Relaxed structures: Fd-3m Si(100) on R-3c PrAlO3(01-12)

2 cells of Si(100) on 1 of PrAlO3(01-12), with [010] along [01-1-1]; the film is strained by −1.8% and −2.4% in the plane and +1.9% along its normal. The learned potential PET-MAD placed the film on the substrate, for up to three pairs of terminations. DFT then relaxed up to 6 Å on each side of the interface, with the rest of the substrate held and the rest of the film rigid, and the same atoms of each slab alone.

The interface (Al10H4O30Pr10Si34), relaxed in r2SCAN+rVV10:
88
Lattice="5.3025 0 0 0 5.3346 0 0 0 57.6" pbc="T T F"
O 5.198 0.332 6.91
Pr 5.2 2.436 7.179
O 1.192 3.883 8.691
O 3.867 3.912 8.683
Al 5.193 5.255 8.703
O 1.236 1.383 8.961
O 3.883 1.407 8.966
Al 2.546 2.708 9.038
Pr 2.531 0.039 10.654
O 5.21 5.147 10.695
Pr 5.186 2.67 10.774
O 2.556 2.874 10.813
O 3.792 1.231 12.489
O 1.146 1.42 12.501
Al 5.206 0 12.648
Al 2.554 2.667 12.648
O 3.991 3.891 12.803
O 1.34 4.111 12.803
Pr 2.571 0 14.528
O 5.222 0.22 14.528
O 2.571 2.447 14.528
Pr 5.222 2.667 14.528
O 1.15 3.891 16.253
O 3.801 4.111 16.253
Al 5.238 0 16.408
Al 2.587 2.667 16.408
O 1.372 1.224 16.564
O 4.023 1.444 16.564
Pr 2.603 0 18.289
Pr 5.254 2.667 18.289
O 2.603 2.888 18.289
O 5.254 5.114 18.289
O 3.834 1.224 20.014
O 1.183 1.444 20.014
Al 2.621 2.672 20.151
Al 5.267 5.327 20.169
O 4.051 3.894 20.303
O 1.406 4.119 20.334
O 2.635 2.478 22.012
Pr 5.297 2.654 22.012
O 5.248 0.166 22.069
Pr 2.651 5.316 22.14
Al 2.621 2.635 23.818
O 1.268 3.938 23.815
O 3.953 3.974 23.871
Al 5.296 0.035 23.969
O 1.282 1.393 24.005
O 3.997 1.416 24.021
Pr 5.236 2.727 25.552
O 0.067 5.198 25.891
Si 2.5 2.062 27.19
Si 0.707 0.252 27.371
Si 4.196 1.184 28.62
Si 1.598 3.761 28.602
Si 0.158 2.569 30.017
Si 2.905 5.128 29.995
Si 1.523 1.166 31.338
Si 4.172 3.845 31.438
Si 2.85 2.504 32.768
Si 0.199 5.171 32.768
Si 4.176 1.17 34.151
Si 1.524 3.837 34.151
Si 0.199 2.504 35.534
Si 2.85 5.171 35.534
Si 1.524 1.17 36.917
Si 4.176 3.837 36.917
Si 2.85 2.504 38.3
Si 0.199 5.171 38.3
Si 4.176 1.17 39.683
Si 1.524 3.837 39.683
Si 0.199 2.504 41.066
Si 2.85 5.171 41.066
Si 1.524 1.17 42.449
Si 4.176 3.837 42.449
Si 2.85 2.504 43.832
Si 0.199 5.171 43.832
Si 4.178 1.171 45.21
Si 1.527 3.839 45.21
Si 0.217 2.489 46.591
Si 2.868 5.156 46.591
Si 1.546 1.154 47.968
Si 4.197 3.822 47.968
Si 5.285 0.056 49.283
Si 2.634 2.723 49.283
H 4.237 1.091 49.476
H 1.586 3.758 49.476
H 3.012 2.358 50.672
H 0.36 5.025 50.672

The strained slab of Fd-3m Si(100) alone (H4Si34), relaxed in r2SCAN+rVV10:
38
Lattice="5.3025 0 0 0 5.3346 0 0 0 38.4" pbc="T T F"
Si 0.561 0.229 7.439
Si 2.122 1.801 8.124
Si 4.211 1.101 8.887
Si 1.438 3.898 8.873
Si 0.107 2.544 10.29
Si 2.885 5.077 10.294
Si 1.507 1.155 11.619
Si 4.16 3.821 11.752
Si 2.833 2.488 13.066
Si 0.182 5.155 13.066
Si 4.159 1.154 14.449
Si 1.508 3.821 14.449
Si 0.182 2.488 15.832
Si 2.833 5.155 15.832
Si 1.508 1.154 17.215
Si 4.159 3.821 17.215
Si 2.833 2.488 18.598
Si 0.182 5.155 18.598
Si 4.159 1.154 19.981
Si 1.508 3.821 19.981
Si 0.182 2.488 21.363
Si 2.833 5.155 21.363
Si 1.508 1.154 22.746
Si 4.159 3.821 22.746
Si 2.833 2.488 24.129
Si 0.182 5.155 24.129
Si 4.161 1.156 25.508
Si 1.51 3.823 25.508
Si 0.2 2.473 26.888
Si 2.852 5.14 26.888
Si 1.529 1.139 28.266
Si 4.181 3.806 28.266
Si 5.269 0.04 29.58
Si 2.617 2.707 29.58
H 4.22 1.075 29.773
H 1.569 3.743 29.773
H 2.995 2.342 30.969
H 0.344 5.009 30.969
